Relaxed structures from a DFT study of Cr on Al's site in In3AlAs4 (P-43m)

They can include metastable forms and reference structures, such as a clean host or a free molecule. Learned potentials proposed many of the starting structures, and made any amorphous part.

A periodic cell (Al5As24CrIn18, charge +3), relaxed in r2SCAN+rVV10:
48
Lattice="-5.9727 -5.9727 5.9727 -5.9727 5.9727 5.9727 -5.9727 0 -11.9455" pbc="T T T"
As -7.287 -1.316 -10.611
In -8.965 0.039 -8.934
As -10.501 -1.447 -7.402
As -7.392 1.436 -7.394
In -8.943 -2.989 -5.98
Al -5.986 -0.005 -5.939
In -8.957 2.98 -5.948
As -10.622 -4.616 -4.634
As -10.522 1.429 -4.556
As -7.406 -1.449 -4.523
As -4.55 1.439 -4.534
In -11.974 -2.975 -2.985
In -8.947 0.01 -2.984
In -3.009 -0.002 -2.99
In -11.894 2.965 -2.959
In -5.995 2.993 -3.002
As -10.49 -1.446 -1.45
As -4.534 -1.403 -1.395
As -13.386 1.424 -1.432
As -7.403 1.44 -1.429
As -10.525 4.58 -1.43
In -8.963 -3.008 -0.002
Al -11.915 -0.002 -0.025
Al -6.01 -0.007 0.022
Cr -0.005 -0.001 0.002
In -8.957 2.986 -0.001
As -7.43 -1.451 1.45
As -13.383 -1.397 1.398
As -10.511 1.438 1.424
As -4.544 1.423 1.43
As -7.396 4.586 1.428
In -5.947 -2.978 2.984
In -14.918 -0.002 2.988
In -8.973 0.007 2.981
In -11.922 2.99 2.993
In -6.023 2.971 2.954
As -10.517 -1.445 4.523
As -13.371 1.442 4.528
As -7.389 1.426 4.548
As -7.306 -4.62 4.641
Al -11.935 0.001 5.938
In -8.962 2.965 5.942
In -8.982 -2.987 5.982
Al -5.965 -0.011 5.966
As -7.411 -1.437 7.391
As -10.528 1.43 7.402
In -8.948 0.032 8.927
As -10.641 -1.306 10.61

A periodic cell (Al5As24CrIn18, charge +1, atomic moments summing to 2 μB), relaxed in r2SCAN+rVV10:
48
Lattice="-5.9727 -5.9727 5.9727 -5.9727 5.9727 5.9727 -5.9727 0 -11.9455" pbc="T T T"
In -8.961 0.017 -8.948
As -10.515 -1.429 -7.401
As -7.404 1.443 -7.399
In -8.95 -2.98 -5.99
Al -5.978 0.004 -5.963
In -8.967 2.992 -5.955
As -10.548 -4.571 -4.576
As -7.407 -1.433 -4.54
As -10.512 1.427 -4.54
As -4.539 1.435 -4.538
In -11.96 -2.977 -2.987
In -8.95 0 -2.98
In -2.996 -0.017 -2.99
In -11.917 2.992 -2.986
In -5.975 2.987 -2.988
As -10.508 -1.436 -1.436
As -4.553 -1.423 -1.424
As -13.378 1.438 -1.443
As -7.399 1.433 -1.429
As -10.517 4.557 -1.424
In -8.959 -2.994 -0.003
Al -11.942 0.003 -0.013
Al -5.98 0.005 0.012
Cr -0.008 0.007 0.008
In -8.96 2.982 -0.004
As -13.367 -1.425 1.421
As -7.41 -1.438 1.433
As -1.404 -1.397 1.4
As -10.517 1.432 1.425
As -4.543 1.439 1.443
As -7.404 4.554 1.421
In -5.958 -2.977 2.982
In -14.922 -0.017 2.986
In -8.966 -0.001 2.976
In -11.941 2.987 2.981
In -6.002 2.995 2.984
As -10.51 -1.433 4.537
As -13.378 1.435 4.532
As -7.407 1.427 4.537
As -7.37 -4.572 4.573
In -8.968 -2.983 5.985
Al -11.943 0.001 5.96
Al -5.975 0.009 5.973
In -8.958 2.988 5.95
As -7.408 -1.427 7.401
As -10.519 1.439 7.4
In -8.96 0.017 8.947
As -10.557 -1.385 10.553

A periodic cell (Al5As24CrIn18, charge -1, atomic moments summing to 3.3 μB), relaxed in r2SCAN+rVV10:
48
Lattice="-5.9727 -5.9727 5.9727 -5.9727 5.9727 5.9727 -5.9727 0 -11.9455" pbc="T T T"
As -7.435 1.43 -7.414
Al -5.998 0.005 -6.002
In -8.968 3.034 -6.011
In -8.974 -3.043 -5.947
As -7.415 -1.431 -4.561
As -10.527 1.472 -4.558
As -4.582 1.454 -4.59
As -10.47 -4.609 -4.49
In -11.913 -3.033 -2.999
In -5.977 -2.97 -2.987
In -14.868 -0.041 -3.033
In -8.976 0.017 -3.018
In -3.037 0.021 -3.049
In -11.978 3.03 -2.997
As -10.523 -1.415 -1.444
As -4.546 -1.416 -1.441
As -13.362 1.426 -1.443
As -7.406 1.429 -1.448
As -10.509 4.544 -1.423
In -8.962 -2.956 -0.002
Al -11.944 0.008 0.005
Al -5.978 0.005 -0.006
In -8.959 2.978 -0.002
As -13.374 -1.417 1.438
As -7.399 -1.418 1.444
As -10.511 1.43 1.445
As -4.558 1.424 1.437
As -7.409 4.544 1.422
As -1.472 -1.362 1.473
In -11.941 -2.969 2.985
In -6.005 -3.035 2.996
In -14.881 0.02 3.045
In -8.944 0.017 3.016
In -3.056 -0.039 3.033
In -5.938 3.028 2.991
As -7.453 -4.608 4.489
As -4.585 -1.476 4.582
As -10.508 -1.427 4.56
As -13.339 1.455 4.587
As -7.391 1.472 4.555
In -8.947 -3.04 5.941
Cr -5.976 -5.969 5.973
Al -11.924 0.008 6.001
Al -5.975 0.006 5.973
In -8.948 3.036 6.005
As -7.365 -1.476 7.364
As -10.482 1.432 7.412
As -10.478 -1.364 10.474

A periodic cell (Al5As24CrIn18, charge -3, atomic moments summing to 2.4 μB), relaxed in r2SCAN+rVV10:
48
Lattice="-5.9727 -5.9727 5.9727 -5.9727 5.9727 5.9727 -5.9727 0 -11.9455" pbc="T T T"
As -7.425 1.407 -7.432
As -10.573 -1.474 -7.34
In -8.949 3.043 -6.052
Al -5.997 0.017 -5.997
In -8.976 -3.048 -5.941
As -13.314 -1.51 -4.577
As -7.432 -1.399 -4.558
As -10.535 1.494 -4.588
As -4.572 1.453 -4.594
As -10.46 -4.683 -4.548
In -11.862 -3.094 -3.024
In -5.981 -2.95 -3.005
In -14.83 -0.048 -3.039
In -9.003 0.048 -3.015
In -3.044 -0.003 -3.036
In -11.96 3.037 -3
As -16.443 -1.303 -1.455
As -10.548 -1.41 -1.446
As -4.566 -1.419 -1.413
As -13.342 1.437 -1.433
As -7.401 1.427 -1.449
As -10.506 4.551 -1.418
In -8.968 -2.928 -0.012
Al -11.948 0 0.01
Al -5.984 0.011 0.006
In -8.968 2.959 -0.004
As -13.368 -1.437 1.439
As -7.395 -1.41 1.437
As -10.527 1.417 1.448
As -4.567 1.457 1.42
As -7.418 4.538 1.418
As -1.531 -1.387 1.518
In -11.914 -2.962 2.996
In -5.999 -3.031 2.997
In -14.863 0.025 3.044
In -8.93 0.027 3.009
In -3.096 -0.02 3.036
In -5.915 3.072 3.01
As -7.437 -4.638 4.484
As -10.505 -1.389 4.574
As -13.334 1.477 4.598
As -7.38 1.483 4.557
In -8.924 -3.029 5.907
Al -11.927 0.017 6.01
Al -5.991 -0.006 5.977
In -8.963 3.021 6.005
Cr -6.027 5.905 5.994
As -10.481 1.411 7.424

A periodic cell (Al5As24CrIn18, charge -3, atomic moments summing to 3.4 μB), relaxed in r2SCAN+rVV10:
48
Lattice="-5.9727 -5.9727 5.9727 -5.9727 5.9727 5.9727 -5.9727 0 -11.9455" pbc="T T T"
As -7.397 1.387 -7.462
As -10.54 -1.438 -7.356
In -8.947 2.977 -6.066
Al -11.95 -0.002 -5.965
Al -5.965 0.019 -6.028
In -8.957 -2.981 -5.914
As -13.347 -1.444 -4.562
As -7.383 -1.37 -4.552
As -4.557 1.422 -4.588
As -10.53 1.466 -4.559
As -10.484 -4.536 -4.521
In -11.894 -2.995 -2.992
In -5.998 -2.965 -2.981
In -14.925 -0.1 -2.963
In -8.985 0.04 -3.009
In -2.978 0.04 -2.992
In -12.001 2.983 -2.982
As -7.394 1.44 -1.45
As -10.523 -1.391 -1.411
As -4.524 -1.443 -1.429
As -13.395 1.407 -1.404
As -10.511 4.531 -1.446
In -8.963 -2.968 0.001
Al -11.976 -0.002 0.031
Al -5.959 0.008 -0.023
In -8.964 2.973 -0.009
As -13.396 -1.458 1.436
As -7.41 -1.381 1.411
As -10.535 1.447 1.445
As -4.518 1.411 1.398
As -7.409 4.521 1.435
In -11.91 -2.982 2.974
In -5.994 -2.958 2.971
In -3.005 -0.101 2.966
In -8.95 0.041 3.002
In -14.918 0.051 2.997
In -5.909 2.985 2.98
As -7.42 -4.504 4.497
As -7.389 1.454 4.55
As -10.538 -1.376 4.554
As -13.349 1.446 4.592
As -4.568 4.545 4.558
In -8.949 -2.968 5.913
Cr -6.006 -5.932 5.984
Al -11.947 0.009 6.021
In -8.977 2.956 6.039
As -7.418 4.512 7.402
As -10.522 1.382 7.452

A periodic cell (Al5As24CrIn18, charge -2, atomic moments summing to 3.8 μB), relaxed in r2SCAN+rVV10:
48
Lattice="-5.9727 -5.9727 5.9727 -5.9727 5.9727 5.9727 -5.9727 0 -11.9455" pbc="T T T"
As -7.389 1.402 -7.444
Al -5.959 0.01 -6.009
In -8.958 2.97 -6.046
In -8.969 -2.985 -5.927
As -7.377 -1.398 -4.55
As -4.552 1.447 -4.571
As -10.496 -4.523 -4.521
As -10.521 1.449 -4.547
In -11.898 -2.983 -2.993
In -5.973 -2.962 -2.97
In -14.935 -0.076 -2.969
In -8.969 0.016 -3.006
In -2.978 0.048 -2.994
In -12.018 2.97 -2.983
As -10.527 -1.383 -1.41
As -4.515 -1.431 -1.429
As -13.401 1.405 -1.4
As -7.399 1.443 -1.448
As -10.515 4.527 -1.45
In -8.962 -2.948 -0.001
Al -11.97 0.01 0.032
Al -5.955 0.011 -0.032
In -8.962 2.99 -0.002
As -13.407 -1.434 1.43
As -7.394 -1.385 1.408
As -10.524 1.443 1.446
As -4.518 1.405 1.398
As -7.406 4.523 1.447
In -11.947 -2.962 2.97
In -6.017 -2.981 2.99
In -2.983 -0.078 2.964
In -8.951 0.017 3.002
In -14.939 0.05 2.99
In -5.901 2.97 2.98
As -7.42 -4.523 4.515
As -10.542 -1.397 4.548
As -7.398 1.448 4.546
As -4.547 4.525 4.543
As -4.559 -1.438 4.558
As -13.368 1.448 4.572
In -8.95 -2.987 5.921
Cr -5.976 -5.949 5.973
Al -11.963 0.007 6.008
Al -5.975 -0.002 5.973
In -8.964 2.969 6.04
As -7.388 -1.441 7.387
As -10.53 1.402 7.44
As -7.402 4.521 7.4

A periodic cell (Al5As24CrIn18, atomic moments summing to 2.7 μB), relaxed in r2SCAN+rVV10:
48
Lattice="-5.9727 -5.9727 5.9727 -5.9727 5.9727 5.9727 -5.9727 0 -11.9455" pbc="T T T"
As -7.396 1.418 -7.42
In -8.948 -3.001 -5.985
Al -5.967 0.003 -5.976
In -8.928 2.993 -5.995
As -10.528 -4.585 -4.599
As -7.41 -1.426 -4.555
As -10.51 1.462 -4.557
As -4.539 1.437 -4.539
In -11.935 -3.021 -3.021
In -5.977 -2.977 -2.993
In -14.864 -0.007 -3.036
In -8.966 0.011 -2.998
In -2.998 0.002 -2.971
In -11.947 3.036 -3.018
As -16.411 -1.376 -1.456
As -10.518 -1.44 -1.454
As -13.353 1.448 -1.46
As -4.564 -1.424 -1.421
As -7.404 1.431 -1.432
As -10.505 4.555 -1.436
In -8.962 -2.977 -0.003
Al -11.936 0.009 -0.02
Al -5.987 0.006 0.019
In -8.958 2.989 -0.001
As -13.356 -1.424 1.419
As -10.514 1.432 1.429
As -7.413 4.557 1.436
As -7.404 -1.444 1.454
As -1.507 -1.366 1.458
As -4.569 1.446 1.455
In -11.941 -2.976 2.99
In -5.983 -3.023 3.019
In -14.922 -0.001 2.968
In -8.954 0.012 2.995
In -3.057 -0.003 3.036
In -5.97 3.033 3.012
As -13.383 1.439 4.535
As -7.401 -4.579 4.603
As -10.515 -1.419 4.552
As -4.576 -1.446 4.575
As -7.407 1.462 4.554
In -8.979 -2.995 5.98
Al -11.955 0.008 5.976
Al -5.975 0.02 5.973
In -8.984 2.998 5.99
Cr -5.974 5.886 5.968
As -7.373 -1.447 7.368
As -10.518 1.42 7.419

A periodic cell (Al5As24CrIn18, charge +2, atomic moments summing to 1.4 μB), relaxed in r2SCAN+rVV10:
48
Lattice="-5.9727 -5.9727 5.9727 -5.9727 5.9727 5.9727 -5.9727 0 -11.9455" pbc="T T T"
As -7.347 -1.369 -10.547
As -10.505 -1.431 -7.4
As -7.395 1.44 -7.406
In -8.943 -2.983 -5.986
Al -5.981 -0.002 -5.955
In -8.958 2.973 -5.958
As -10.562 -4.574 -4.592
As -10.514 1.416 -4.551
As -7.4 -1.439 -4.528
As -4.539 1.436 -4.541
In -11.958 -2.976 -2.994
In -14.913 0.024 -2.992
In -8.953 -0.005 -2.986
In -2.995 -0.001 -2.987
In -11.902 2.973 -2.989
In -5.982 2.985 -3.005
As -10.509 -1.438 -1.439
As -4.544 -1.407 -1.407
As -13.37 1.443 -1.439
As -7.399 1.433 -1.439
As -10.517 4.565 -1.425
In -8.96 -2.99 -0.004
Al -11.927 0.009 -0.016
Al -5.993 0.01 0.015
Cr -0.008 0.005 0.005
In -8.959 2.963 -0.004
As -13.374 -1.408 1.407
As -7.41 -1.442 1.435
As -10.515 1.433 1.435
As -4.552 1.446 1.438
As -7.408 4.566 1.423
In -5.959 -2.977 2.992
In -14.931 -0.003 2.981
In -8.966 -0.005 2.985
In -3.007 0.024 2.988
In -11.936 2.984 3.001
In -6.013 2.984 2.985
As -10.519 -1.436 4.53
As -13.382 1.432 4.534
As -7.4 1.419 4.545
As -7.358 -4.574 4.589
In -8.976 -2.984 5.982
Al -11.944 -0.002 5.954
Al -5.972 -0.007 5.97
In -8.964 2.967 5.951
As -7.415 -1.428 7.398
As -10.527 1.436 7.406
As -10.579 -1.359 10.555

A periodic cell (Al11As48CrIn36, atomic moments summing to 2.7 μB), relaxed in r2SCAN+rVV10:
96
Lattice="5.9727 11.9455 5.9727 5.9727 5.9727 -11.9455 -5.9727 11.9455 -5.9727" pbc="T T T"
In 2.984 11.966 -14.932
In -0.01 14.947 -14.931
As 1.435 16.497 -13.377
As 4.548 25.33 -13.368
Al 5.975 11.936 -11.941
Al -0.018 11.954 -11.934
In 2.986 14.933 -11.949
Al 0.005 17.915 -11.946
Al 5.974 17.91 -11.942
In 2.987 20.913 -11.948
Al 5.974 23.898 -11.939
As 4.542 10.505 -10.524
As 1.425 13.379 -10.52
As -1.43 16.5 -10.511
As 4.536 16.495 -10.515
As 1.423 19.36 -10.524
As 7.371 19.372 -10.544
As 4.532 22.482 -10.514
As 7.398 25.334 -10.517
In 2.993 5.989 -8.972
In 5.982 8.936 -8.979
In 0.004 8.965 -8.957
In 2.991 11.947 -8.967
In 8.958 11.964 -8.957
In 0.005 14.941 -8.956
In 5.968 14.934 -8.959
In 2.987 17.937 -8.961
In 8.916 17.953 -8.989
In 5.965 20.918 -8.959
In 2.982 23.908 -8.954
In -2.996 11.961 -8.937
As 4.552 7.404 -7.399
As 1.433 10.526 -7.404
As 7.4 10.515 -7.418
As -1.415 13.379 -7.391
As 4.548 13.37 -7.401
As 1.434 16.503 -7.402
As 7.399 16.5 -7.41
As 4.548 19.355 -7.397
As 10.455 19.351 -7.426
As 1.425 22.469 -7.403
As 7.378 22.496 -7.407
As 4.538 25.332 -7.389
In 2.983 2.99 -5.957
Al 0.017 5.965 -5.978
In -2.961 8.953 -5.97
In 2.988 8.962 -5.975
Al 0.006 11.941 -5.963
Al 5.975 11.937 -5.977
In -2.989 14.917 -5.961
In 2.988 14.932 -5.976
In 8.967 14.955 -5.971
Al 0.001 17.917 -5.963
Al 5.969 17.913 -5.972
In 2.984 20.909 -5.973
In 8.931 20.926 -6
As 7.4 13.385 -4.557
As 10.55 16.515 -4.557
As 7.397 19.356 -4.559
As 1.432 7.399 -4.547
As -1.419 10.52 -4.531
As 4.539 10.524 -4.543
As -4.512 13.321 -4.524
As 1.426 13.387 -4.545
As -1.436 16.495 -4.537
As 4.537 16.494 -4.541
As 1.418 19.366 -4.535
As 4.527 22.469 -4.527
In 2.983 5.974 -2.975
In 0.011 8.957 -2.981
In 5.968 8.96 -2.983
In -2.949 11.961 -2.954
In 2.987 11.961 -2.984
In 0.003 14.941 -2.979
In 5.967 14.93 -2.986
In 2.988 17.935 -2.984
In 0.01 20.938 -2.955
As 1.424 4.531 -1.425
As -1.418 7.404 -1.422
As 4.548 7.402 -1.417
As 1.438 10.523 -1.428
As -1.403 13.386 -1.404
As 4.548 13.379 -1.418
As 1.432 16.509 -1.43
As 7.417 16.486 -1.442
As 4.566 19.341 -1.427
As 1.442 22.475 -1.367
Cr -0.016 0.06 -0.025
In 2.994 8.966 0.01
Al 5.971 11.941 0.01
In 2.987 14.944 0
As 1.422 7.411 1.423
As 4.538 10.532 1.447
As 7.384 13.38 1.442
As 4.543 16.507 1.426
In 5.94 14.932 2.994

A periodic cell (Al11As48CrIn36, charge +1, atomic moments summing to 2 μB), relaxed in r2SCAN+rVV10:
96
Lattice="5.9727 11.9455 5.9727 5.9727 5.9727 -11.9455 -5.9727 11.9455 -5.9727" pbc="T T T"
In 0.008 14.93 -14.929
As 1.424 16.49 -13.373
Cr 5.972 5.972 -11.941
In 2.983 8.963 -11.933
Al 0.002 11.948 -11.941
In 2.989 14.932 -11.944
Al -0.001 17.918 -11.943
In 2.986 20.903 -11.941
As 4.544 10.52 -10.518
As 1.427 13.378 -10.517
As 7.399 13.376 -10.517
As -1.43 16.492 -10.517
As 4.54 16.494 -10.515
As 1.425 19.346 -10.517
As 7.402 19.351 -10.514
As 4.545 22.464 -10.515
As 7.398 25.319 -10.518
In 2.979 5.985 -8.953
In -0.001 8.965 -8.954
In 5.96 8.962 -8.957
In -2.982 11.957 -8.963
In 2.983 11.951 -8.958
In 0.001 14.939 -8.959
In 5.969 14.933 -8.963
In 2.981 17.92 -8.956
In 5.969 20.904 -8.956
In 2.984 23.889 -8.959
As 4.543 7.4 -7.401
As 1.428 10.519 -7.402
As 7.404 10.512 -7.405
As -1.43 13.373 -7.401
As 4.545 13.376 -7.403
As 1.424 16.492 -7.395
As 7.398 16.494 -7.398
As 4.542 19.347 -7.399
As 10.542 19.32 -7.373
As 1.426 22.463 -7.4
As 7.404 22.461 -7.403
As 4.543 25.32 -7.404
In 2.99 2.991 -5.972
Al 0.002 5.976 -5.968
In -2.985 8.957 -5.963
In 2.985 8.965 -5.971
Al 0.002 11.946 -5.974
Al 5.972 11.946 -5.98
In -2.985 14.935 -5.984
In 2.985 14.931 -5.973
In 8.953 14.93 -5.982
Al -0.008 17.919 -5.972
Al 5.968 17.92 -5.97
In 2.982 20.904 -5.975
As -4.568 13.347 -4.567
As 10.538 16.517 -4.567
As 1.427 7.405 -4.544
As -1.428 10.519 -4.548
As 4.548 10.519 -4.548
As 1.426 13.373 -4.546
As 7.403 13.375 -4.544
As -1.433 16.486 -4.54
As 4.544 16.491 -4.546
As 1.426 19.349 -4.539
As 7.399 19.348 -4.543
As 4.54 22.459 -4.543
In 0.011 2.99 -2.987
In -2.984 5.976 -2.983
In 2.987 5.979 -2.989
In 0 8.96 -2.983
In 5.971 8.959 -2.988
In -2.982 11.933 -2.982
In 2.988 11.947 -2.991
In 0.003 14.93 -2.986
In 5.968 14.932 -2.99
In 2.985 17.917 -2.987
In -0.011 20.905 -2.989
As 1.427 4.547 -1.427
As -1.428 7.402 -1.427
As 4.541 7.404 -1.427
As 1.429 10.521 -1.431
As -1.43 13.377 -1.428
As 4.545 13.374 -1.429
As 1.43 16.491 -1.427
As 7.4 16.486 -1.43
As -1.427 19.349 -1.425
As 4.54 19.348 -1.428
As 1.404 22.491 -1.403
Al 0 5.975 0
In 2.981 8.96 -0.002
Al 0 11.939 0.001
Al 5.974 11.947 -0.003
In 2.988 14.93 -0.002
Al -0.001 17.913 0.001
As 4.546 10.522 1.427
As 7.401 13.375 1.429
As 4.541 16.487 1.433
In 2.982 5.975 2.983
In 2.982 11.935 2.983

A periodic cell (Al11As48CrIn36, charge -1, atomic moments summing to 3.3 μB), relaxed in r2SCAN+rVV10:
96
Lattice="5.9727 11.9455 5.9727 5.9727 5.9727 -11.9455 -5.9727 11.9455 -5.9727" pbc="T T T"
As 1.431 16.487 -13.387
As 4.543 25.325 -13.373
In 2.979 14.927 -11.953
Al 0 17.908 -11.957
Cr 5.978 5.993 -11.936
Al -0.017 11.948 -11.933
In 2.99 20.908 -11.942
As 4.548 10.502 -10.52
As 1.428 13.367 -10.513
As -1.429 16.484 -10.518
As 4.546 16.479 -10.52
As 1.426 19.34 -10.522
As 4.544 22.471 -10.515
In 6.016 8.967 -8.959
In 2.992 11.929 -8.965
In -0.013 14.914 -8.956
In 5.979 14.927 -8.952
In 2.991 17.915 -8.964
In 8.955 17.954 -8.958
In 0 20.899 -8.957
In 5.973 20.908 -8.962
In 2.981 23.894 -8.953
In 5.947 26.872 -8.961
As 4.555 7.397 -7.421
As 1.427 10.511 -7.401
As 7.402 10.536 -7.379
As -1.446 13.369 -7.39
As 4.541 13.365 -7.401
As 1.431 16.477 -7.412
As 7.409 16.487 -7.405
As 4.549 19.344 -7.401
As 10.479 19.365 -7.408
As 1.423 22.462 -7.395
As 7.374 22.488 -7.403
As 4.534 25.315 -7.384
Al 0.015 5.967 -5.983
In 2.989 8.94 -5.985
Al -0.011 11.935 -5.972
Al 5.958 11.938 -5.958
In 2.988 14.926 -5.971
In 8.941 14.912 -5.953
Al 0.018 17.917 -5.984
Al 5.987 17.914 -5.975
In 2.995 20.91 -5.972
In 8.948 20.922 -6.014
In -2.973 14.948 -5.93
As 10.525 16.438 -4.582
As 1.438 19.34 -4.562
As 7.417 19.348 -4.554
As 1.431 7.394 -4.543
As -1.438 10.513 -4.541
As 4.531 10.503 -4.541
As -4.505 13.402 -4.521
As 1.423 13.368 -4.545
As 7.374 13.358 -4.531
As -1.4 16.516 -4.54
As 4.55 16.489 -4.549
As 4.534 22.469 -4.527
In 2.979 5.956 -2.98
In -0.008 8.955 -2.992
In 2.981 11.943 -2.981
In -2.98 11.98 -2.984
In 0.002 14.935 -2.982
In 5.974 14.938 -2.977
In -2.979 17.921 -2.977
In 2.992 17.92 -2.992
In 8.996 17.892 -3.03
In 0.024 20.896 -2.987
In 5.98 20.897 -2.998
In 2.946 23.86 -2.943
As 1.425 4.527 -1.423
As -1.429 7.392 -1.428
As 4.543 7.393 -1.43
As 1.426 10.505 -1.425
As -1.412 13.376 -1.411
As 4.544 13.372 -1.423
As 1.43 16.498 -1.428
As 7.42 16.496 -1.438
As 4.57 19.329 -1.44
As 1.413 22.409 -1.393
Al 0.001 5.959 0.002
In 2.994 8.955 0.009
Al 0.002 11.94 0.002
Al 5.97 11.942 0.016
In 2.983 14.935 0.001
In 8.945 14.923 0.011
Al 0.001 17.929 0.001
In 3.002 20.887 -0.024
As 1.428 7.392 1.43
As 4.541 10.516 1.442
As 1.414 13.375 1.414
As 4.544 16.506 1.412
As 1.43 19.354 1.428
As 7.389 13.373 1.452
In 5.925 14.934 2.996
In 2.978 17.922 2.979

A periodic cell (Al11As48CrIn36, atomic moments summing to 2.7 μB), relaxed in r2SCAN+rVV10:
96
Lattice="5.9727 11.9455 5.9727 5.9727 5.9727 -11.9455 -5.9727 11.9455 -5.9727" pbc="T T T"
In 2.985 11.951 -14.929
In 0.004 14.93 -14.921
As 4.547 13.372 -13.369
As 1.436 16.485 -13.362
As 4.54 19.355 -13.375
As 4.543 25.332 -13.37
Al 5.965 17.923 -11.951
Al -0.023 11.972 -11.93
In 2.99 14.928 -11.934
Al 0.004 17.92 -11.945
In 2.981 20.912 -11.944
Al 5.972 23.904 -11.943
As 4.544 10.512 -10.523
As 1.431 13.374 -10.502
As 7.403 13.375 -10.513
As -1.422 16.491 -10.512
As 4.549 16.493 -10.512
As 1.428 19.349 -10.513
As 7.379 19.368 -10.534
As 4.536 22.476 -10.521
In 3.007 5.973 -8.98
In 5.98 8.94 -8.983
In 0.005 8.968 -8.961
In 2.993 11.938 -8.955
In 8.961 11.951 -8.955
In 5.98 14.937 -8.954
In 2.987 17.921 -8.957
In 8.935 17.951 -8.974
In 5.959 20.92 -8.959
In 2.98 23.901 -8.957
In -3.001 11.942 -8.931
In 0.003 14.938 -8.948
As 4.549 7.401 -7.403
As 1.433 10.517 -7.393
As 7.396 10.512 -7.411
As -1.427 13.375 -7.393
As 4.543 13.38 -7.401
As 1.428 16.5 -7.389
As 7.406 16.504 -7.398
As 4.539 19.356 -7.398
As 10.456 19.42 -7.426
As 1.423 22.473 -7.395
As 7.36 22.504 -7.404
As 4.528 25.332 -7.393
In 2.978 2.994 -5.96
Al 0.019 5.987 -5.985
In -2.954 8.939 -5.962
In 2.996 8.961 -5.97
Al 0.004 11.947 -5.966
Al 5.976 11.953 -5.981
In -3.001 14.917 -5.963
In 2.987 14.937 -5.969
In 8.974 14.958 -5.965
Al -0.007 17.928 -5.966
Al 5.974 17.93 -5.973
In 2.98 20.914 -5.968
In 8.913 20.953 -5.988
As -4.556 13.311 -4.56
As 10.577 16.505 -4.555
As 1.443 7.4 -4.537
As -1.41 10.51 -4.534
As 4.553 10.526 -4.544
As 1.432 13.376 -4.539
As 7.404 13.387 -4.548
As -1.436 16.488 -4.543
As 4.546 16.499 -4.547
As 1.421 19.361 -4.533
As 7.406 19.355 -4.546
As 4.535 22.47 -4.533
In 2.992 5.965 -2.976
In 0.015 8.954 -2.976
In 5.974 8.965 -2.983
In -2.977 11.935 -2.982
In 2.99 11.948 -2.983
In 0.002 14.939 -2.986
In 5.973 14.941 -2.988
In 2.986 17.926 -2.99
In 0.009 20.931 -2.96
As 1.424 4.538 -1.423
As 4.542 7.409 -1.424
As 1.436 10.52 -1.417
As 4.546 13.383 -1.426
As 1.424 16.502 -1.43
As 7.414 16.496 -1.438
As 4.561 19.343 -1.44
As 1.446 22.454 -1.356
Al 0.002 5.972 0.003
In 2.995 8.966 0.016
Al 5.972 11.957 0.009
In 2.986 14.946 -0.006
As 4.547 10.535 1.447
As 7.396 13.38 1.448
As 4.543 16.521 1.402
As 1.432 19.351 1.434
In 5.948 14.963 2.969
Cr 5.922 11.993 5.896

A periodic cell (Al5As24CrIn18, atomic moments summing to 2.7 μB), relaxed in r2SCAN+rVV10:
48
Lattice="-5.9727 -5.9727 5.9727 -5.9727 5.9727 5.9727 -5.9727 0 -11.9455" pbc="T T T"
As -10.518 -1.461 -7.396
As -7.442 1.438 -7.409
In -8.961 -3.016 -5.958
Al -6.006 -0.001 -5.995
In -8.986 3.01 -5.967
As -4.587 1.442 -4.589
As -13.33 4.577 -4.58
As -10.449 -4.589 -4.461
As -7.406 -1.441 -4.547
As -10.522 1.426 -4.545
In -3.048 -0.012 -3.061
In -11.938 -3.004 -2.979
In -14.93 -0.026 -2.979
In -8.96 -0.006 -3.001
In -11.944 2.996 -2.996
In -5.976 2.985 -2.987
As -10.514 -1.425 -1.433
As -4.545 -1.424 -1.435
As -13.374 1.426 -1.436
As -7.401 1.417 -1.442
As -10.518 4.536 -1.417
In -8.96 -2.982 -0.003
Al -11.946 -0.001 0.003
Al -5.974 0.001 0.001
In -8.959 2.96 -0.001
As -13.372 -1.427 1.437
As -7.406 -1.425 1.43
As -10.515 1.417 1.443
As -4.545 1.428 1.439
As -7.4 4.534 1.42
In -5.98 -3.001 2.976
In -8.958 -0.006 3.001
In -2.992 -0.027 2.981
In -11.942 2.985 2.988
In -5.97 3.001 3
In -14.87 -0.014 3.059
As -7.469 -4.585 4.459
As -10.515 -1.438 4.548
As -7.395 1.427 4.545
As -13.333 1.441 4.587
As -4.598 4.59 4.595
Cr -5.984 -5.832 5.982
In -8.958 -3.015 5.954
Al -11.915 0 5.998
Al -5.975 -0.014 5.975
In -8.934 3.008 5.965
As -7.404 -1.46 7.4
As -10.478 1.438 7.411

A periodic cell (Al5As24CrIn18, charge +1, net moment 2 μB), relaxed in HSE06:
48
Lattice="-5.9727 -5.9727 5.9727 -5.9727 5.9727 5.9727 -5.9727 0 -11.9455" pbc="T T T"
In -8.965 0.02 -8.947
As -7.405 1.443 -7.403
In -8.947 -2.976 -5.993
Al -5.977 0.005 -5.964
In -8.961 2.989 -5.952
As -10.533 -4.558 -4.561
As -7.407 -1.433 -4.539
As -10.51 1.428 -4.539
As -4.538 1.437 -4.539
In -11.962 -2.973 -2.983
In -8.951 -0.002 -2.981
In -3 -0.02 -2.995
In -11.913 2.99 -2.983
In -5.973 2.985 -2.985
As -10.506 -1.435 -1.435
As -4.553 -1.426 -1.428
As -13.379 1.439 -1.442
As -7.402 1.434 -1.431
As -10.514 4.555 -1.425
In -8.959 -2.994 -0.004
Al -11.941 0.004 -0.01
Al -5.98 0.006 0.009
Cr -0.009 0.006 0.009
In -8.96 2.982 -0.004
As -13.367 -1.428 1.425
As -7.412 -1.436 1.432
As -1.421 -1.414 1.416
As -10.514 1.433 1.427
As -4.543 1.441 1.442
As -7.406 4.553 1.422
In -5.956 -2.972 2.977
In -14.918 -0.021 2.99
In -8.966 -0.003 2.977
In -11.943 2.985 2.98
In -6.004 2.993 2.982
As -10.511 -1.433 4.536
As -4.541 -1.43 4.543
As -13.379 1.436 4.532
As -7.408 1.429 4.536
As -7.383 -4.558 4.557
In -8.963 2.984 5.946
In -8.97 -2.979 5.988
Al -11.944 0.003 5.962
Al -5.975 0.009 5.973
As -7.409 -1.428 7.403
As -10.517 1.439 7.404
In -8.956 0.02 8.946
As -10.54 -1.4 10.539
